Relaxed surfaces of BiZnO3 (R3)

Miller indices refer to the conventional cell with roughly a = 5.7 Å, c = 14.5 Å. A slab's termination, or an adsorbate's site, needn't be the most stable one. Unless it was free, the lattice is the bulk crystal's, which may come from another functional.

A (2-1-16) slab (12 Bi, 36 O and 12 Zn atoms), relaxed in r2SCAN+rVV10 with the first 25 atoms held:
60
Lattice="7.9442 0 0 -3.8802 8.7988 0 0 0 24.9465" pbc="T T F"
Zn -0.141 1.689 10.407
O 0.204 3.777 10.433
O 1.717 0.688 10.55
O 4.18 5.086 10.813
Bi 2.137 4.446 10.924
Zn -1.866 4.432 10.965
O 2.805 8.656 10.967
O 5.889 2.446 11.235
Bi 3.923 6.985 12.079
O 4.084 0.233 12.225
O 2.824 2.883 12.154
Zn -0.141 6.944 12.198
O 1.717 5.943 12.341
O 0.116 1.542 12.605
Bi 6.018 0.902 12.716
Zn 2.014 0.888 12.757
O -1.259 5.112 12.759
O -2.055 7.701 13.026
Bi -0.141 3.441 13.87
O 2.824 8.138 13.946
Zn 3.739 3.4 13.99
O 4.084 5.488 14.017
O 5.597 2.399 14.133
O 0.116 6.797 14.397
Bi -1.927 6.157 14.507
O 0.15 3.515 7.211
Bi 6.219 2.601 7.332
O -1.227 6.741 7.406
O 1.861 0.818 7.499
Zn 1.604 2.563 7.975
Bi -0.122 5.408 8.582
O 6.822 1.241 8.71
O 5.788 4.19 8.688
Zn 4.128 5.311 8.825
O 4.17 7.254 8.798
Bi -1.85 8.112 8.83
O 2.852 3.551 9.041
O 0.325 8.571 9.084
Zn 2.306 8.062 9.161
O 1.879 6.043 9.43
Bi 3.935 1.578 10.276
O -1.124 6.409 10.292
Zn 2.059 6.099 14.467
O 2.865 1.447 14.641
O 1.859 4.05 14.807
O 0.008 1.908 15.841
O -1.204 4.509 15.758
Zn 3.527 8.456 15.821
O -2.472 7.587 15.917
Zn 5.794 2.428 16.122
Bi 1.996 2.444 16.27
O 2.736 6.564 16.279
Bi -0.134 8.424 16.274
O 4.054 3.468 16.381
O 5.676 0.539 16.499
Zn 0.203 5.228 16.919
O 2.683 1.012 17.528
Bi 3.515 5.184 17.544
O 1.627 4.116 17.61
O -0.022 6.911 17.628

A (02-21) slab (10 Bi, 30 O and 10 Zn atoms), relaxed in r2SCAN+rVV10 with the first 20 atoms held:
50
Lattice="5.552 0 0 -2.776 9.5188 0 0 0 26.8533" pbc="T T F"
Zn 2.776 6.044 11.303
O 0.792 6.779 11.322
Zn 0 0.43 11.97
O 3.858 1.878 12.153
O -0.984 9.062 12.2
Bi 0 3.617 12.514
O 2.206 4.255 12.483
O -1.874 6.463 13.17
Bi 0 7.419 13.163
O 1.554 8.896 13.173
Zn 2.776 0.88 13.672
O 0.792 1.615 13.692
Zn 2.776 4.784 14.339
O 1.082 6.232 14.522
O -0.984 3.898 14.57
Bi 2.776 7.971 14.884
O -0.57 8.609 14.853
O 3.678 1.299 15.54
Bi 0 2.255 15.533
O 1.554 3.732 15.543
O 4.774 0.349 7.427
Zn 3.089 0.954 7.877
Bi 2.575 7.927 8.202
O 1.581 0.176 8.688
O 0.573 7.182 8.657
O 3.739 2.369 9.008
Zn -0.082 1.38 9.191
O 1.895 4.722 9.733
Zn 0.156 5.504 9.731
O -1.818 7.212 10.012
O 1.895 9.219 10.101
Bi -0.152 8.513 10.188
Bi 2.792 3.116 10.695
O 0.902 2.048 10.802
O -1.167 4.582 10.779
O 3.564 6.075 16.002
Zn -0.028 5.173 16.105
O 1.782 8.234 16.772
Zn -0.07 9.269 16.777
O 0.968 0.962 16.897
O -0.692 3.41 17.151
Bi 2.874 2.822 17.561
O 0.899 5.704 17.892
Bi 2.774 6.656 17.875
O -1.028 7.972 18.075
Zn 5.185 0.104 18.164
O 3.483 0.961 18.277
O 3.807 5.39 19.052
O 1.999 7.94 19.334
Bi -0.02 6.794 19.504

A (10-17) slab (24 Bi, 72 O and 24 Zn atoms), relaxed in r2SCAN+rVV10 with the first 48 atoms held:
120
Lattice="5.552 0 0 0 24.3211 0 0 0 25.7782" pbc="T T F"
Bi 0 8.9 10.94
Bi 2.776 21.061 10.94
Bi 2.776 7.1 11.091
O 4.568 10.967 11.128
Bi 0 19.26 11.091
O 1.792 23.127 11.128
O 3.568 5.162 11.301
O 0.792 17.322 11.301
O 1.554 11.877 11.509
O 4.33 24.038 11.509
Zn 0 4.977 12.012
O 0.902 6.891 12.024
Zn 2.776 17.138 12.012
O 3.678 19.052 12.024
Zn 2.776 3.217 12.068
Zn 0 15.377 12.068
O 2.206 1.289 12.166
O 4.982 13.449 12.166
O 3.858 8.157 12.553
O 1.082 20.317 12.553
Bi 0 1.175 12.795
Bi 2.776 13.336 12.795
Bi 0 11.536 12.946
Bi 2.776 23.696 12.946
O 4.568 3.242 12.983
O 1.792 15.403 12.983
O 0.792 9.598 13.156
O 3.568 21.758 13.156
O 1.554 4.153 13.364
O 4.33 16.313 13.364
Zn 0 7.653 13.923
Zn 2.776 9.413 13.867
O 3.678 11.327 13.879
Zn 2.776 19.813 13.923
Zn 0 21.574 13.867
O 0.902 23.488 13.879
O 4.982 5.725 14.021
O 2.206 17.885 14.021
O 3.858 0.432 14.408
O 1.082 12.593 14.408
Bi 2.776 5.611 14.65
Bi 0 17.772 14.65
Bi 0 3.811 14.801
O 1.792 7.678 14.838
Bi 2.776 15.972 14.801
O 4.568 19.839 14.838
O 0.792 1.873 15.011
O 3.568 14.034 15.011
O 4.744 2.022 7.348
Bi 0.078 10.344 7.424
Bi 5.318 24.182 7.42
O 3.531 20.179 7.659
O 1.733 3.597 7.819
O 4.667 15.544 7.835
O 0.849 8.364 7.863
Zn 4.982 21.055 8.247
O 3.782 10.129 8.316
O 1.897 16.996 8.446
O 0.641 22.461 8.407
O 4.727 4.84 8.474
Zn 0.068 6.631 8.533
Zn 2.674 8.6 8.504
Zn 2.802 18.686 8.468
Bi 0.107 2.807 8.917
Bi 2.919 14.771 8.881
O 3.918 23.83 8.863
O 1.01 11.344 8.952
O 0.941 0.89 9.195
Bi 2.862 4.403 9.274
O 1.833 6.227 9.301
Bi 0.078 16.513 9.309
O 4.67 18.371 9.344
O 4.158 7.466 9.506
O 3.756 12.953 9.523
O 1.619 19.598 9.793
Zn 2.847 11.227 9.925
Zn 2.73 0.453 10.036
O 3.761 2.671 10.104
Zn 0.048 12.73 10.158
O 0.885 14.733 10.193
Zn 5.52 23.115 10.21
O 2.191 9.001 10.432
O 4.907 21.128 10.352
O 1.112 3.761 10.594
O 3.836 15.894 10.55
O 1.575 20.92 15.386
Zn 2.703 1.559 15.592
O 3.606 3.606 15.636
O 4.527 8.587 15.577
O 0.83 15.878 15.561
O 2.002 10.132 15.834
Zn 2.639 12.1 15.8
O 4.71 22.278 15.951
Zn 5.293 24.229 16.05
O 1.014 4.982 16.23
Zn 5.402 13.585 16.179
O 3.899 17.139 16.159
O 4.433 11.901 16.593
Bi 2.648 8.329 16.714
Bi 5.323 20.369 16.726
O 3.521 6.136 16.849
Zn 5.411 6.538 16.821
O 0.666 18.421 16.783
O 1.524 0.009 16.886
O 4.033 1.084 17.045
O 1.679 13.401 17.029
Bi 2.49 22.026 16.981
Bi 5.375 10.133 17.136
Zn 2.716 4.346 17.343
Zn 2.599 18.159 17.341
Zn 0.139 16.359 17.393
O 3.469 19.917 17.554
O 0.965 7.745 17.705
O 4.607 14.799 17.661
O 3.72 9.188 18.181
O 1.943 16.452 18.182
O 0.863 21.207 18.187
O 2.036 2.917 18.263
Bi 2.577 0.98 18.491
Bi 2.712 14.492 18.478

A (10-10) slab (14 Bi, 42 O and 14 Zn atoms), relaxed in r2SCAN+rVV10 with the first 30 atoms held:
70
Lattice="5.552 0 0 0 14.0744 0 0 0 27.2819" pbc="T T F"
O 4.33 5.388 11.799
O 4.982 0.696 11.9
O 0.792 7.681 11.934
Bi 2.776 0.073 12.038
Bi 2.776 3.93 12.038
Zn 2.776 6.953 12.038
Zn 2.776 10.914 12.038
O 1.082 12.372 11.975
O 0.902 2.989 12.206
O 4.568 10.079 12.415
O 1.554 10.079 13.402
O 2.206 5.388 13.503
O 3.568 12.372 13.537
Zn 0 1.531 13.641
O 3.858 2.989 13.577
Bi 0 4.764 13.641
Bi 0 8.622 13.641
Zn 0 11.645 13.641
O 3.678 7.681 13.809
O 1.792 0.696 14.018
O 4.33 0.696 15.005
O 0.792 2.989 15.139
O 4.982 10.079 15.106
Zn 2.776 2.262 15.244
Zn 2.776 6.222 15.244
O 1.082 7.681 15.18
Bi 2.776 9.456 15.244
Bi 2.776 13.313 15.244
O 0.902 12.372 15.411
O 4.568 5.388 15.62
O 2.099 10.195 7.602
Zn 0.412 10.84 7.999
Bi 2.553 8.377 8.691
O 1.082 12.436 8.835
O 4.147 0.008 8.911
O 4.454 10.198 8.941
Zn 2.82 11.54 9.137
O 0.559 7.654 9.256
Zn 2.911 1.301 9.358
O 1.121 1.096 9.865
O 1.828 9.911 10.295
Bi 5.518 13.354 10.305
O 3.611 2.794 10.408
Zn 0.158 6.136 10.63
O 3.725 7.932 10.585
Bi 5.405 9.187 10.563
Zn 5.439 2.32 10.728
O 1.884 5.354 10.765
O 3.693 12.237 10.785
O 2.116 0.64 16.638
O 3.733 12.235 16.735
Bi 5.49 3.953 16.835
O 3.267 7.722 16.83
O 3.668 2.876 16.922
Zn 5.434 11.167 16.896
O 1.745 5.072 17.066
O 1.583 10.079 17.075
Bi 0.144 0.271 17.21
Zn 4.599 6.846 18.043
O 0.811 2.562 18.089
Zn 2.44 11.663 18.16
O 0.761 12.576 18.207
O 4.604 4.992 18.415
Bi 2.651 3.825 18.526
Bi 2.304 8.714 18.471
O 4.089 10.232 18.469
O 0.467 7.863 18.898
O 3.562 7.677 19.669
O 1.599 10.156 19.796
Bi 5.11 9.409 20.127

A (11-20) slab (8 Bi, 24 O and 8 Zn atoms), relaxed in r2SCAN+rVV10 with the first 15 atoms held:
40
Lattice="5.682 0 0 0.2569 7.94 0 0 0 25.0928" pbc="T T F"
O 3.622 4.249 10.659
Bi 0.06 0.041 11.228
Bi 3.245 2.217 11.228
Zn 5.741 3.923 11.228
Zn 3.329 6.157 11.228
O 3.431 0.277 12.02
O 5.343 5.795 12.13
O 1.6 2.957 12.311
O 4.583 2.842 12.782
O 2.428 5.997 13.021
O 0.653 0.279 13.435
Zn 0.36 2.187 14.004
Bi 3.029 4.011 14.004
Bi 0.533 6.187 14.004
Zn 3.029 7.893 14.004
O 4.357 3.19 7.529
O 2.689 5.884 7.667
O 0.835 0.444 7.925
Bi 0.392 6.382 8.176
Zn 0.09 2.16 8.458
Bi 2.923 4.072 8.589
Zn 2.857 7.831 8.811
O 0.914 4.019 9.055
O 2.484 1.857 9.378
O 4.514 7.086 9.653
O 1.671 6.628 10.008
O 5.173 2.112 10.336
O 2.405 1.821 14.747
O 0.754 4.203 14.741
O 4.393 6.669 14.811
O 1.809 6.856 15.734
O 5.083 1.48 15.787
O 3.88 3.992 16.421
Zn 3.576 6.186 16.568
Bi 3.16 2.048 16.664
Zn 0.25 4.123 16.741
Bi 0.43 7.906 17.237
O 5.357 5.918 17.354
O 1.396 2.713 17.478
O 3.505 0.211 17.567

A (11-20) slab (12 Bi, 36 O and 12 Zn atoms), relaxed in r2SCAN+rVV10 with the first 22 atoms held:
60
Lattice="5.682 0 0 0.2569 7.94 0 0 0 30.6449" pbc="T T F"
O 1.6 2.957 12.311
O 4.583 2.842 12.782
O 2.428 5.997 13.021
O 0.653 0.279 13.435
Zn 0.36 2.187 14.004
Bi 3.029 4.011 14.004
Bi 0.533 6.187 14.004
Zn 3.029 7.893 14.004
O 0.719 4.247 14.796
O 2.374 1.825 14.906
O 4.569 6.927 15.087
O 1.871 6.812 15.558
O 5.14 2.027 15.797
O 3.622 4.249 16.211
Bi 0.06 0.041 16.78
Bi 3.245 2.217 16.78
Zn 5.741 3.923 16.78
Zn 3.329 6.157 16.78
O 3.431 0.277 17.572
O 5.343 5.795 17.682
O 1.6 2.957 17.863
O 4.583 2.842 18.334
O 4.226 2.93 7.473
O 2.58 5.685 7.575
O 0.84 0.355 7.907
Bi 0.406 6.267 8.092
Zn 5.679 2.037 8.452
Bi 2.842 3.893 8.538
Zn 2.827 7.818 8.817
O 0.819 3.918 9.03
O 2.417 1.782 9.49
O 4.464 7.038 9.609
O 1.641 6.516 9.936
O 5.154 1.995 10.352
O 3.612 4.236 10.461
Bi 0.275 7.808 11.147
Zn 0.145 3.848 11.15
Zn 3.28 6.124 11.186
Bi 3.273 2.144 11.313
O 3.399 0.222 12.073
O 5.328 5.691 12.117
O 2.28 5.909 18.538
O 0.623 0.221 19.001
Zn 2.968 7.914 19.429
Bi 2.955 4.011 19.5
Bi 0.432 6.192 19.621
Zn 0.239 2.064 19.732
O 2.304 1.79 20.29
O 0.683 4.202 20.331
O 4.228 6.636 20.308
O 4.954 1.356 21.355
O 1.664 6.854 21.357
O 3.797 3.924 22.027
Zn 3.432 6.24 22.102
Bi 3.024 2.028 22.216
Zn 5.807 4.126 22.315
O 5.186 5.927 22.887
Bi 0.301 7.895 22.871
O 1.243 2.679 23.011
O 3.361 0.23 23.174
